Relaxed point defects in B12Si2Mg (Cm)

Each is one defect in a periodic cell, named by the atoms that it adds and removes. Nearby atoms may have rearranged, and its site needn't be the most stable one. Unless it was free, the lattice is the bulk crystal's, which may come from another functional.

Mg in place of one Si atom (B96Mg9Si15, charge +1, atomic moments summing to 0.5 μB), loosely relaxed in r2SCAN:
120
Lattice="10.5514 0 -0.1628 0 -10.8886 0 2.4116 -5.4443 -9.9648" pbc="T T T"
B 9.424 -14.228 -10.012
B 9.418 -7.577 -10.008
B 7.973 -15.436 -9.888
B 4.151 -13.029 -9.883
B 4.146 -8.744 -9.914
B 7.964 -6.4 -9.873
B 2.678 -11.807 -9.769
B 2.683 -9.938 -9.772
B 8.787 -12.674 -9.262
B 8.801 -9.14 -9.272
B 3.451 -14.496 -9.16
B 6.641 -14.456 -9.197
B 11.88 -12.79 -9.215
B 11.904 -8.96 -9.195
B 3.529 -7.152 -9.185
B 6.63 -7.384 -9.131
B 12.337 -14.447 -8.816
B 7.084 -9.025 -8.754
B 12.373 -7.303 -8.833
B 7.059 -12.809 -8.747
B 8.232 -14.217 -8.502
B 8.246 -7.617 -8.498
B 2.934 -13.015 -8.377
B 2.978 -8.7 -8.404
Si 10.412 -12.054 -8.195
Si 10.428 -9.739 -8.194
Si 5.214 -6.568 -8.104
Mg 9.292 -5.519 -7.828
Mg 8.409 -10.882 -7.633
Mg 3.794 -10.849 -7.634
Mg 3.339 -5.295 -7.483
Si 11.745 -6.603 -7.074
Mg 6.173 -4.375 -7.128
Si 11.677 -4.272 -7.068
Si 6.385 -12.058 -6.999
Si 6.413 -9.708 -6.986
B 8.563 -14.203 -6.69
B 8.581 -7.607 -6.695
B 3.209 -12.998 -6.58
B 3.294 -8.716 -6.605
B 9.724 -12.77 -6.44
B 9.754 -9.02 -6.438
B 4.481 -7.322 -6.357
B 4.277 -3.501 -6.309
B 10.215 -7.36 -6.062
B 10.174 -3.542 -6.053
B 4.862 -12.79 -5.993
B 4.914 -8.973 -5.968
B 8.007 -12.659 -5.92
B 8.041 -9.13 -5.91
B 2.782 -7.194 -5.822
B 2.67 -3.643 -5.784
B 8.865 -6.388 -5.314
B 8.864 -4.541 -5.306
B 3.544 -11.795 -5.216
B 3.57 -9.945 -5.221
B 7.419 -7.573 -5.18
B 7.405 -3.332 -5.196
B 2.077 -12.983 -5.062
B 2.134 -8.755 -5.099
B 10.862 -8.767 -5.067
B 10.81 -13.01 -5.047
B 5.582 -7.569 -4.973
B 5.496 -3.314 -4.996
B 9.363 -11.83 -4.927
B 9.392 -9.964 -4.927
B 4.106 -6.37 -4.835
B 4.053 -4.504 -4.812
B 4.93 -12.649 -4.258
B 10.243 -7.216 -4.325
B 10.214 -3.687 -4.319
B 8.022 -12.818 -4.198
B 4.956 -9.121 -4.241
B 8.064 -8.982 -4.186
B 2.78 -7.352 -4.099
B 2.732 -3.508 -4.068
B 8.522 -7.338 -3.806
B 8.488 -3.586 -3.807
B 3.22 -12.755 -3.72
B 3.233 -8.999 -3.721
B 9.691 -8.742 -3.554
B 4.399 -7.601 -3.461
B 4.367 -3.291 -3.458
B 9.638 -2.169 -3.549
Si 6.565 -12.063 -3.182
Si 6.586 -9.747 -3.183
Si 1.315 -6.602 -3.073
Si 1.282 -4.288 -3.059
Mg 10.497 -10.904 -2.761
Mg 9.818 -5.464 -2.729
Mg 4.552 -10.884 -2.634
Mg 5.215 -5.459 -2.634
Si 2.56 -9.723 -1.959
Si 7.847 -6.633 -2.038
Si 7.837 -4.283 -2.028
Si 2.573 -1.169 -1.945
B 10.005 -8.73 -1.738
B 4.718 -7.623 -1.661
B 4.713 -3.292 -1.663
B 9.978 -2.159 -1.74
B 5.909 -9.037 -1.424
B 5.896 -1.889 -1.421
B 0.634 -7.319 -1.309
B 0.613 -3.561 -1.313
B 6.342 -7.383 -1.024
B 9.471 -7.206 -0.961
B 9.46 -3.68 -0.956
B 6.34 -3.545 -1.032
B 1.062 -1.902 -0.951
B 4.192 -9.156 -0.906
B 1.084 -8.983 -0.918
B 4.191 -1.768 -0.88
B 10.278 -9.957 -0.359
B 10.28 -0.92 -0.366
B 5.006 -6.404 -0.281
B 5.006 -4.53 -0.284
B 8.835 -8.768 -0.239
B 3.559 -3.324 -0.155
B 8.836 -2.124 -0.23
B 3.555 -7.607 -0.145

Mg in place of one Si atom (B96Mg9Si15, charge -1, atomic moments summing to 0.6 μB), loosely relaxed in r2SCAN:
120
Lattice="10.5514 0 -0.1628 0 -10.8886 0 2.4116 -5.4443 -9.9648" pbc="T T T"
B 9.466 -14.254 -10.046
B 9.424 -7.578 -9.994
B 7.989 -15.425 -9.867
B 4.16 -13.011 -9.883
B 4.143 -8.777 -9.895
B 7.976 -6.382 -9.865
B 2.692 -11.826 -9.756
B 2.687 -9.974 -9.75
B 8.899 -12.695 -9.321
B 8.792 -9.135 -9.26
B 3.537 -14.565 -9.159
B 11.904 -12.814 -9.215
B 11.892 -8.992 -9.184
B 3.524 -7.222 -9.161
B 6.669 -14.411 -9.097
B 6.634 -7.352 -9.12
B 7.263 -12.799 -8.859
B 12.361 -14.463 -8.822
B 12.361 -7.342 -8.814
B 7.085 -8.997 -8.729
B 8.322 -14.194 -8.517
B 8.251 -7.607 -8.487
B 2.937 -13.053 -8.377
B 2.967 -8.754 -8.383
Si 10.454 -12.059 -8.181
Si 10.402 -9.745 -8.174
Si 5.159 -15.169 -8.078
Si 5.162 -6.606 -8.096
Mg 8.321 -10.985 -7.692
Mg 9.067 -5.468 -7.667
Mg 3.965 -10.94 -7.501
Mg 3.147 -5.45 -7.519
Si 11.687 -6.641 -7.059
Si 11.675 -4.301 -7.061
Mg 6.315 -12.317 -7.031
Si 6.374 -9.738 -7.009
B 8.613 -14.17 -6.693
B 8.564 -7.629 -6.679
B 3.18 -13.077 -6.555
B 3.291 -8.735 -6.587
B 9.819 -12.784 -6.414
B 9.732 -9.041 -6.418
B 4.468 -7.314 -6.337
B 4.41 -3.562 -6.323
B 4.922 -8.971 -5.965
B 10.189 -7.382 -6.049
B 10.213 -3.558 -6.016
B 4.725 -12.781 -5.914
B 8.177 -12.64 -5.898
B 8.013 -9.158 -5.91
B 2.76 -7.206 -5.812
B 2.709 -3.723 -5.781
B 8.855 -6.395 -5.309
B 8.851 -4.516 -5.309
B 3.486 -11.833 -5.165
B 3.547 -9.954 -5.204
B 7.411 -7.588 -5.172
B 7.407 -3.264 -5.213
B 2.131 -8.758 -5.079
B 10.854 -8.77 -5.053
B 2.082 -13.041 -5.037
B 10.861 -13.048 -5.006
B 5.576 -7.574 -4.965
B 5.542 -3.257 -5.003
B 9.44 -11.833 -4.893
B 9.414 -9.969 -4.903
B 4.115 -6.377 -4.819
B 4.102 -4.518 -4.814
B 10.241 -7.216 -4.32
B 10.215 -3.705 -4.294
B 8.066 -12.789 -4.188
B 4.897 -12.649 -4.221
B 4.951 -9.131 -4.243
B 8.065 -8.991 -4.179
B 2.785 -7.357 -4.088
B 2.762 -3.554 -4.066
B 8.531 -7.334 -3.816
B 8.492 -3.568 -3.813
B 3.196 -12.791 -3.672
B 3.238 -9.007 -3.707
B 9.692 -8.743 -3.545
B 4.409 -7.607 -3.462
B 9.673 -2.177 -3.52
B 4.384 -3.298 -3.445
Si 6.567 -12.05 -3.191
Si 6.578 -9.75 -3.185
Si 1.316 -6.616 -3.075
Si 1.297 -4.302 -3.053
Mg 10.53 -10.905 -2.752
Mg 5.237 -5.449 -2.681
Mg 4.561 -10.901 -2.614
Mg 9.859 -5.458 -2.639
Si 7.864 -6.637 -2.067
Si 7.839 -4.282 -2.045
Si 2.577 -9.716 -1.937
Si 2.563 -1.178 -1.922
B 10.026 -8.736 -1.739
B 4.742 -7.619 -1.674
B 4.726 -3.288 -1.652
B 9.998 -2.177 -1.721
B 5.909 -9.048 -1.419
B 5.91 -1.878 -1.413
B 0.648 -7.32 -1.308
B 0.622 -3.588 -1.298
B 6.389 -7.402 -1.074
B 9.48 -7.22 -0.965
B 6.352 -3.531 -1.022
B 4.208 -9.14 -0.864
B 1.094 -8.971 -0.92
B 9.461 -3.695 -0.945
B 1.069 -1.932 -0.918
B 4.197 -1.765 -0.871
B 10.31 -9.965 -0.358
B 10.292 -0.948 -0.35
B 8.868 -8.786 -0.254
B 5.067 -6.393 -0.331
B 5.027 -4.513 -0.287
B 8.842 -2.139 -0.217
B 3.613 -7.57 -0.133
B 3.572 -3.322 -0.138

Mg in place of one B atom (B95Mg9Si16, charge +1), loosely relaxed in r2SCAN:
120
Lattice="10.5514 0 -0.1628 0 -10.8886 0 2.4116 -5.4443 -9.9648" pbc="T T T"
B 9.411 -14.216 -9.98
B 9.403 -7.586 -9.984
B 7.986 -15.401 -9.854
B 4.19 -13.029 -9.899
B 4.17 -8.778 -9.911
B 7.985 -6.376 -9.858
B 2.693 -9.973 -9.762
B 2.716 -11.845 -9.7
Mg 10.518 -5.461 -9.528
B 3.524 -14.535 -9.193
B 8.837 -12.654 -9.24
B 8.819 -9.132 -9.24
B 11.921 -8.981 -9.189
B 3.54 -7.225 -9.198
B 6.661 -14.42 -9.112
B 6.646 -7.351 -9.113
B 11.965 -12.979 -9.006
B 12.389 -7.341 -8.821
B 7.11 -12.768 -8.734
B 7.104 -9.006 -8.731
B 8.273 -14.176 -8.462
B 8.263 -7.593 -8.46
B 3.091 -13.002 -8.378
B 2.991 -8.73 -8.395
Si 10.471 -12.06 -8.165
Si 10.45 -9.735 -8.176
Si 5.153 -15.13 -8.103
Si 5.138 -6.607 -8.106
Mg 3.063 -5.369 -7.741
Mg 3.848 -10.882 -7.622
Mg 8.466 -10.898 -7.528
Mg 7.566 -5.416 -7.264
Si 11.623 -4.067 -7.201
Si 11.673 -6.532 -7.075
Si 6.443 -12.044 -6.973
Si 6.44 -9.702 -6.969
B 8.595 -14.158 -6.668
B 8.599 -7.58 -6.668
B 3.358 -13.007 -6.616
B 3.305 -8.696 -6.601
B 9.741 -12.727 -6.403
B 9.768 -8.992 -6.421
B 4.481 -7.289 -6.342
B 4.498 -3.548 -6.345
B 4.937 -8.942 -5.97
B 10.206 -7.32 -6.042
B 10.204 -3.5 -6.035
B 4.962 -12.791 -5.947
B 8.039 -12.64 -5.873
B 8.054 -9.103 -5.881
B 2.771 -3.621 -5.913
B 2.783 -7.141 -5.829
B 8.89 -6.356 -5.283
B 8.893 -4.5 -5.298
B 3.614 -11.806 -5.224
B 3.607 -9.926 -5.227
B 7.427 -3.311 -5.152
B 2.152 -12.994 -5.114
B 10.863 -12.994 -5.051
B 2.146 -8.719 -5.103
B 10.874 -8.725 -5.06
B 7.433 -7.547 -5.141
B 5.593 -7.541 -4.967
B 5.59 -3.319 -4.966
B 9.397 -11.804 -4.891
B 9.412 -9.932 -4.905
B 4.127 -4.504 -4.859
B 4.134 -6.344 -4.834
B 10.256 -7.185 -4.306
B 10.257 -3.677 -4.312
B 8.071 -12.8 -4.152
B 4.978 -12.656 -4.232
B 4.978 -9.092 -4.243
B 8.082 -8.959 -4.157
B 2.795 -7.328 -4.095
B 2.778 -3.531 -4.149
B 8.55 -7.31 -3.766
B 8.537 -3.569 -3.788
B 3.253 -12.773 -3.738
B 3.253 -8.977 -3.726
B 9.7 -8.714 -3.53
B 4.416 -7.579 -3.458
B 4.406 -3.296 -3.476
B 9.695 -2.155 -3.533
Si 6.596 -12.045 -3.151
Si 6.597 -9.724 -3.163
Si 1.318 -6.61 -3.053
Si 1.33 -4.293 -3.097
Mg 10.578 -10.869 -2.762
Mg 4.544 -10.873 -2.729
Mg 5.25 -5.447 -2.662
Mg 9.887 -5.458 -2.611
Si 2.594 -9.705 -1.953
Si 7.894 -6.652 -1.962
Si 7.865 -4.299 -2.025
Si 2.597 -1.179 -1.965
B 10.04 -2.19 -1.756
B 10.04 -8.752 -1.729
B 4.733 -3.289 -1.654
B 4.741 -7.601 -1.647
B 5.908 -9.016 -1.411
B 5.908 -1.88 -1.413
B 0.624 -7.332 -1.272
B 0.655 -3.595 -1.324
B 6.367 -7.375 -1.012
B 9.494 -3.702 -0.958
B 6.372 -3.53 -1.016
B 1.107 -1.946 -0.963
B 4.216 -9.137 -0.881
B 1.103 -8.988 -0.923
B 4.208 -1.756 -0.882
B 9.466 -7.306 -0.814
B 10.337 -9.995 -0.357
B 10.352 -0.96 -0.393
B 5.045 -6.383 -0.267
B 5.04 -4.512 -0.269
B 8.904 -2.165 -0.253
B 8.891 -8.854 -0.146
B 3.594 -7.571 -0.15
B 3.587 -3.321 -0.142

Mg in place of one B atom (B95Mg9Si16, charge +3), loosely relaxed in r2SCAN:
120
Lattice="10.5514 0 -0.1628 0 -10.8886 0 2.4116 -5.4443 -9.9648" pbc="T T T"
B 9.404 -14.199 -9.982
B 9.417 -7.586 -9.974
B 4.201 -12.949 -9.935
B 4.183 -8.754 -9.919
B 7.978 -15.399 -9.848
B 2.756 -11.765 -9.779
B 2.715 -9.941 -9.788
B 7.996 -6.373 -9.85
Mg 10.487 -5.444 -9.594
B 3.346 -14.413 -9.152
B 12.091 -12.919 -9.154
B 8.846 -12.669 -9.244
B 8.828 -9.142 -9.242
B 11.937 -8.974 -9.199
B 3.559 -7.208 -9.202
B 6.623 -14.403 -9.112
B 6.66 -7.337 -9.104
B 12.411 -7.337 -8.836
B 7.113 -12.756 -8.73
B 7.108 -9 -8.723
B 8.253 -14.182 -8.452
B 8.278 -7.603 -8.453
B 3.122 -12.874 -8.377
B 3.013 -8.722 -8.401
Si 10.521 -12.14 -8.17
Si 10.492 -9.772 -8.182
Si 5.088 -15.085 -8.091
Si 5.145 -6.557 -8.097
Mg 3.029 -5.391 -7.756
Mg 8.477 -10.919 -7.582
Mg 3.941 -10.821 -7.586
Mg 7.597 -5.457 -7.284
Si 11.696 -6.667 -7.057
Si 6.45 -12.039 -6.965
Si 6.459 -9.708 -6.96
B 8.591 -14.176 -6.666
B 8.604 -7.604 -6.675
Si 11.675 -4.404 -6.707
B 3.339 -12.975 -6.591
B 3.328 -8.693 -6.601
B 9.77 -12.753 -6.411
B 9.78 -9.026 -6.424
B 4.499 -7.277 -6.338
B 4.498 -3.525 -6.323
B 4.954 -8.939 -5.961
B 10.196 -7.358 -6.044
B 10.18 -3.508 -6
B 4.958 -12.769 -5.937
B 8.059 -12.641 -5.888
B 8.064 -9.12 -5.88
B 2.81 -3.616 -5.852
B 2.821 -7.159 -5.815
B 8.891 -6.367 -5.294
B 8.871 -4.505 -5.284
B 3.616 -11.784 -5.207
B 3.613 -9.918 -5.212
B 2.157 -12.973 -5.09
B 2.157 -8.723 -5.095
B 10.885 -8.737 -5.062
B 7.441 -7.554 -5.149
B 7.425 -3.301 -5.149
B 10.872 -12.992 -5.038
B 5.608 -7.536 -4.961
B 5.6 -3.296 -4.956
B 9.413 -11.808 -4.902
B 9.42 -9.944 -4.909
B 4.153 -6.333 -4.826
B 4.151 -4.485 -4.833
B 10.268 -7.186 -4.325
B 10.255 -3.666 -4.286
B 8.079 -12.789 -4.162
B 4.986 -12.634 -4.219
B 4.981 -9.087 -4.233
B 8.093 -8.961 -4.159
B 2.811 -7.315 -4.091
B 2.797 -3.509 -4.106
B 8.557 -7.311 -3.782
B 8.53 -3.558 -3.78
B 3.267 -12.747 -3.72
B 3.253 -8.964 -3.706
B 9.717 -8.71 -3.556
B 4.428 -7.57 -3.451
B 4.427 -3.271 -3.457
B 9.693 -2.142 -3.529
Si 6.609 -9.716 -3.162
Si 6.613 -12.035 -3.147
Si 1.338 -6.584 -3.08
Si 1.342 -4.275 -3.064
Mg 10.635 -10.867 -2.863
Mg 4.56 -10.856 -2.687
Mg 5.226 -5.425 -2.658
Mg 9.859 -5.438 -2.716
Si 7.89 -6.624 -1.988
Si 7.865 -4.279 -2.017
Si 2.588 -9.7 -1.918
Si 2.609 -1.16 -1.95
B 10.063 -8.693 -1.802
B 10.04 -2.151 -1.758
B 4.746 -7.59 -1.647
B 4.743 -3.273 -1.646
B 5.908 -9.012 -1.41
B 5.923 -1.872 -1.407
B 0.656 -7.296 -1.324
B 0.66 -3.558 -1.326
B 6.372 -7.365 -1.017
B 9.505 -3.679 -0.967
B 6.376 -3.522 -1.008
B 1.113 -1.911 -0.961
B 4.216 -9.122 -0.873
B 1.064 -8.961 -0.908
B 9.508 -7.245 -0.903
B 4.222 -1.746 -0.87
B 10.251 -9.95 -0.4
B 10.339 -0.928 -0.389
B 8.891 -8.803 -0.289
B 5.059 -6.369 -0.262
B 5.042 -4.503 -0.263
B 3.601 -7.55 -0.157
B 8.903 -2.152 -0.25
B 3.593 -3.305 -0.138

Mg in place of one B atom (B95Mg9Si16, charge -1), loosely relaxed in r2SCAN:
120
Lattice="10.5514 0 -0.1628 0 -10.8886 0 2.4116 -5.4443 -9.9648" pbc="T T T"
B 9.423 -14.239 -9.998
B 9.421 -7.557 -9.997
B 7.971 -15.412 -9.867
B 4.115 -13.141 -9.908
B 4.123 -8.588 -9.903
B 7.964 -6.384 -9.866
B 2.764 -9.679 -9.731
B 8.801 -12.656 -9.286
B 8.811 -9.135 -9.276
B 3.527 -14.629 -9.163
B 11.935 -12.873 -9.214
B 11.917 -8.856 -9.173
B 3.527 -7.071 -9.17
B 6.64 -14.434 -9.122
B 6.63 -7.365 -9.125
B 12.364 -14.509 -8.805
B 12.366 -7.215 -8.805
B 7.095 -12.782 -8.748
B 7.097 -9.019 -8.741
B 8.259 -14.187 -8.496
B 8.252 -7.606 -8.496
B 2.974 -13.138 -8.398
B 2.977 -8.583 -8.382
Si 10.426 -12.097 -8.225
Si 10.438 -9.722 -8.199
Si 5.168 -15.17 -8.092
Si 5.177 -6.577 -8.091
Mg 2.516 -11.02 -7.901
Mg 9.107 -5.444 -7.665
Mg 8.444 -10.913 -7.499
Mg 3.167 -5.411 -7.452
Si 6.387 -12.066 -6.996
Si 6.388 -9.74 -6.993
Si 11.692 -6.587 -7.03
Si 11.692 -4.276 -7.032
B 8.574 -14.178 -6.683
B 8.564 -7.611 -6.698
B 3.299 -13.092 -6.605
B 3.296 -8.713 -6.613
B 9.741 -12.761 -6.435
B 9.737 -9.023 -6.444
B 4.464 -7.311 -6.345
B 4.469 -3.59 -6.325
B 10.188 -7.376 -6.061
B 4.913 -12.824 -5.968
B 4.911 -8.971 -5.983
B 10.197 -3.52 -6.04
B 8.016 -12.662 -5.921
B 8.016 -9.133 -5.935
B 2.753 -7.2 -5.803
B 2.754 -3.704 -5.78
B 3.578 -9.96 -5.251
B 8.856 -6.386 -5.312
B 8.865 -4.514 -5.297
B 3.581 -11.841 -5.241
B 7.403 -7.583 -5.195
B 7.41 -3.323 -5.169
B 2.135 -13.037 -5.08
B 10.844 -13.012 -5.057
B 2.126 -8.752 -5.094
B 10.836 -8.772 -5.069
B 5.569 -7.572 -4.984
B 5.573 -3.332 -4.965
B 9.38 -11.817 -4.938
B 9.377 -9.964 -4.948
B 4.108 -6.377 -4.819
B 4.11 -4.53 -4.811
B 4.953 -9.111 -4.258
B 10.197 -7.214 -4.335
B 10.21 -3.676 -4.314
B 8.048 -12.799 -4.198
B 4.955 -12.681 -4.243
B 8.045 -8.989 -4.212
B 2.757 -7.335 -4.075
B 2.763 -3.569 -4.053
B 8.506 -7.341 -3.837
B 8.522 -3.555 -3.807
B 3.236 -12.798 -3.721
B 3.23 -8.997 -3.73
B 9.663 -8.757 -3.573
B 9.667 -2.132 -3.558
B 4.387 -7.601 -3.461
B 4.4 -3.312 -3.452
Si 6.586 -12.052 -3.171
Si 6.585 -9.739 -3.175
Si 1.203 -6.634 -3.086
Si 1.207 -4.308 -3.078
Mg 4.513 -10.884 -2.818
Mg 10.546 -10.863 -2.796
Mg 5.43 -5.476 -2.77
Si 7.916 -6.643 -2.092
Si 7.945 -4.291 -2.066
Si 2.597 -9.725 -1.954
Si 2.611 -1.15 -1.965
B 9.991 -8.812 -1.767
B 4.746 -7.625 -1.677
B 4.764 -3.293 -1.68
B 9.994 -2.068 -1.746
Mg 10.168 -5.529 -1.516
B 5.921 -9.031 -1.417
B 5.921 -1.882 -1.417
B 0.619 -7.459 -1.316
B 0.626 -3.415 -1.323
B 6.375 -7.358 -1.057
B 9.43 -7.397 -0.963
B 6.396 -3.551 -1.047
B 4.221 -9.16 -0.898
B 1.079 -9.052 -0.945
B 9.474 -3.532 -0.931
B 1.076 -1.79 -0.947
B 4.214 -1.763 -0.898
B 10.267 -9.994 -0.37
B 10.282 -0.857 -0.357
B 5.02 -6.402 -0.299
B 5.029 -4.52 -0.297
B 8.819 -8.83 -0.197
B 3.596 -7.641 -0.166
Mg 2.242 -5.55 -0.234
B 3.603 -3.295 -0.166
B 8.834 -2.043 -0.206

Mg in place of one B atom (B95Mg9Si16, charge +2, atomic moments summing to 0.5 μB), loosely relaxed in r2SCAN:
120
Lattice="10.5514 0 -0.1628 0 -10.8886 0 2.4116 -5.4443 -9.9648" pbc="T T T"
B 9.416 -14.199 -9.977
B 9.416 -7.574 -9.975
B 4.202 -12.966 -9.924
B 4.182 -8.757 -9.917
B 7.995 -6.368 -9.851
B 7.989 -15.397 -9.848
B 2.749 -11.782 -9.761
B 2.714 -9.946 -9.779
Mg 10.53 -5.425 -9.499
B 3.442 -14.449 -9.192
B 8.845 -12.66 -9.24
B 8.826 -9.131 -9.239
B 11.934 -8.973 -9.192
B 3.553 -7.214 -9.199
B 6.642 -14.41 -9.11
B 12.044 -12.89 -9.12
B 6.654 -7.336 -9.107
B 12.404 -7.334 -8.822
B 7.115 -12.759 -8.731
B 7.11 -8.998 -8.725
B 8.265 -14.178 -8.453
B 8.273 -7.593 -8.454
B 3.106 -12.917 -8.384
B 3.009 -8.721 -8.398
Si 10.502 -12.105 -8.167
Si 10.477 -9.754 -8.177
Si 5.112 -15.107 -8.093
Si 5.148 -6.568 -8.094
Mg 3.014 -5.358 -7.815
Mg 8.487 -10.909 -7.555
Mg 3.906 -10.848 -7.603
Mg 7.587 -5.439 -7.272
Si 6.447 -12.046 -6.967
Si 6.453 -9.697 -6.964
Si 11.705 -6.614 -7.035
Si 11.636 -4.315 -6.889
B 8.593 -14.168 -6.661
B 8.608 -7.593 -6.672
B 3.339 -12.991 -6.605
B 3.325 -8.698 -6.599
B 9.76 -12.746 -6.404
B 9.779 -9.012 -6.421
B 4.495 -7.285 -6.339
B 4.492 -3.534 -6.332
B 4.952 -8.942 -5.963
B 10.207 -7.345 -6.046
B 10.182 -3.509 -5.995
B 4.955 -12.779 -5.942
B 8.051 -12.641 -5.879
B 8.065 -9.113 -5.88
B 2.788 -3.625 -5.877
B 2.812 -7.159 -5.822
B 8.896 -6.362 -5.291
B 8.875 -4.5 -5.277
B 3.614 -11.794 -5.214
B 3.615 -9.924 -5.217
B 2.154 -12.984 -5.1
B 2.16 -8.725 -5.096
B 10.885 -8.734 -5.06
B 7.442 -7.55 -5.148
B 7.424 -3.305 -5.147
B 10.868 -12.995 -5.038
B 5.607 -7.538 -4.965
B 5.593 -3.306 -4.961
B 9.408 -11.805 -4.896
B 9.419 -9.939 -4.905
B 4.147 -6.339 -4.832
B 4.14 -4.493 -4.844
B 10.268 -7.183 -4.321
B 10.249 -3.663 -4.283
B 8.074 -12.788 -4.156
B 4.983 -12.642 -4.225
B 4.986 -9.088 -4.236
B 8.092 -8.96 -4.158
B 2.81 -7.323 -4.095
B 2.791 -3.517 -4.123
B 8.559 -7.309 -3.779
B 8.528 -3.555 -3.775
B 3.262 -12.758 -3.728
B 3.261 -8.97 -3.715
B 9.715 -8.707 -3.547
B 4.428 -7.572 -3.454
B 4.419 -3.28 -3.464
B 9.69 -2.141 -3.524
Si 6.608 -9.719 -3.159
Si 6.606 -12.033 -3.149
Si 1.333 -6.586 -3.079
Si 1.337 -4.278 -3.084
Mg 10.607 -10.862 -2.814
Mg 4.55 -10.861 -2.714
Mg 5.231 -5.43 -2.661
Mg 9.872 -5.441 -2.682
Si 7.895 -6.635 -1.983
Si 7.867 -4.282 -2.014
Si 2.609 -1.16 -1.957
Si 2.598 -9.697 -1.935
B 10.062 -8.71 -1.781
B 10.041 -2.16 -1.753
B 4.751 -7.593 -1.646
B 4.744 -3.274 -1.649
B 5.916 -9.012 -1.408
B 5.92 -1.869 -1.407
B 0.654 -7.297 -1.316
B 0.662 -3.567 -1.326
B 6.377 -7.366 -1.012
B 9.505 -3.681 -0.96
B 6.378 -3.519 -1.007
B 1.115 -1.919 -0.962
B 4.224 -9.127 -0.874
B 1.092 -8.956 -0.93
B 9.505 -7.255 -0.878
B 4.221 -1.746 -0.874
B 10.297 -9.957 -0.396
B 10.349 -0.935 -0.389
B 5.058 -6.372 -0.264
B 5.045 -4.502 -0.264
B 8.905 -8.809 -0.235
B 3.604 -7.555 -0.155
B 8.906 -2.148 -0.244
B 3.594 -3.307 -0.139

Si in place of one Mg atom (B96Mg7Si17, charge +2), loosely relaxed in r2SCAN:
120
Lattice="10.5514 0 -0.1628 0 -10.8886 0 2.4116 -5.4443 -9.9648" pbc="T T T"
B 9.397 -14.216 -9.98
B 9.397 -7.562 -9.977
B 4.156 -12.998 -9.928
B 4.155 -8.784 -9.931
B 7.943 -15.411 -9.846
B 2.692 -11.819 -9.759
B 2.693 -9.961 -9.761
B 7.941 -6.364 -9.846
B 3.498 -14.53 -9.196
B 11.887 -12.773 -9.204
B 8.777 -12.666 -9.249
B 8.777 -9.113 -9.246
B 11.889 -9.004 -9.2
B 3.5 -7.253 -9.202
B 6.589 -14.446 -9.116
B 6.586 -7.334 -9.12
B 12.337 -14.414 -8.826
B 12.343 -7.364 -8.83
B 7.056 -12.789 -8.725
B 7.054 -8.988 -8.723
B 8.219 -14.194 -8.47
B 8.214 -7.584 -8.467
B 2.959 -13.034 -8.379
B 2.964 -8.746 -8.383
Si 2.928 -5.446 -8.354
Si 10.41 -12.049 -8.19
Si 10.412 -9.731 -8.186
Si 5.083 -15.177 -8
Si 5.084 -6.597 -8
Mg 8.385 -10.89 -7.658
Mg 9.124 -5.446 -7.708
Mg 3.843 -10.891 -7.538
Si 6.418 -12.064 -6.961
Si 6.417 -9.713 -6.956
Si 11.839 -6.597 -7.036
Si 11.839 -4.289 -7.038
B 8.579 -14.185 -6.683
B 8.572 -7.593 -6.681
B 3.296 -13.049 -6.572
B 3.301 -8.727 -6.574
B 9.764 -12.777 -6.436
B 9.762 -9.003 -6.436
B 4.468 -7.337 -6.296
B 4.468 -3.549 -6.295
B 10.202 -7.348 -6.054
B 10.208 -3.543 -6.05
B 4.923 -12.792 -5.937
B 8.049 -12.655 -5.903
B 8.048 -9.122 -5.901
B 4.925 -8.986 -5.935
B 2.794 -7.214 -5.781
B 2.796 -3.673 -5.776
B 8.871 -6.371 -5.305
B 8.872 -4.519 -5.305
B 3.588 -11.815 -5.195
B 3.589 -9.962 -5.198
B 7.418 -7.57 -5.166
B 7.418 -3.32 -5.166
B 2.149 -13.007 -5.067
B 10.875 -13.021 -5.059
B 2.149 -8.769 -5.071
B 10.874 -8.757 -5.063
B 9.405 -11.827 -4.932
B 9.407 -9.95 -4.931
B 5.591 -7.577 -4.949
B 5.591 -3.309 -4.95
B 4.126 -6.375 -4.81
B 4.127 -4.51 -4.809
B 10.253 -7.2 -4.328
B 10.252 -3.689 -4.323
B 8.071 -12.805 -4.183
B 4.968 -12.641 -4.216
B 4.969 -9.133 -4.215
B 8.073 -8.971 -4.181
B 2.79 -7.366 -4.072
B 2.79 -3.521 -4.066
B 8.525 -7.322 -3.802
B 8.523 -3.566 -3.799
B 3.251 -12.761 -3.703
B 3.249 -9.015 -3.701
B 9.691 -8.729 -3.556
B 9.685 -2.163 -3.554
B 4.408 -7.606 -3.442
B 4.412 -3.281 -3.444
Si 6.604 -12.045 -3.154
Si 6.603 -9.734 -3.152
Si 1.318 -6.605 -3.068
Si 1.315 -4.291 -3.067
Mg 10.621 -10.892 -2.934
Mg 9.81 -5.446 -2.759
Mg 5.193 -5.445 -2.659
Mg 4.586 -10.887 -2.603
Si 7.84 -6.619 -2.029
Si 7.837 -4.27 -2.026
Si 2.576 -1.169 -1.952
Si 2.575 -9.72 -1.949
B 10.001 -8.726 -1.763
B 9.996 -2.167 -1.76
B 4.716 -7.616 -1.645
B 4.719 -3.274 -1.647
B 5.898 -9.025 -1.395
B 5.899 -1.865 -1.396
B 0.622 -7.316 -1.321
B 0.62 -3.578 -1.321
B 1.078 -8.969 -0.957
B 6.334 -7.37 -1.011
B 9.457 -7.207 -0.96
B 9.456 -3.686 -0.957
B 6.335 -3.521 -1.006
B 1.076 -1.927 -0.962
B 4.182 -9.141 -0.867
B 4.181 -1.749 -0.87
B 10.262 -9.926 -0.385
B 10.262 -0.969 -0.387
B 4.998 -6.387 -0.263
B 4.998 -4.505 -0.262
B 8.813 -8.754 -0.224
B 8.814 -2.137 -0.222
B 3.557 -7.581 -0.141
B 3.555 -3.309 -0.143
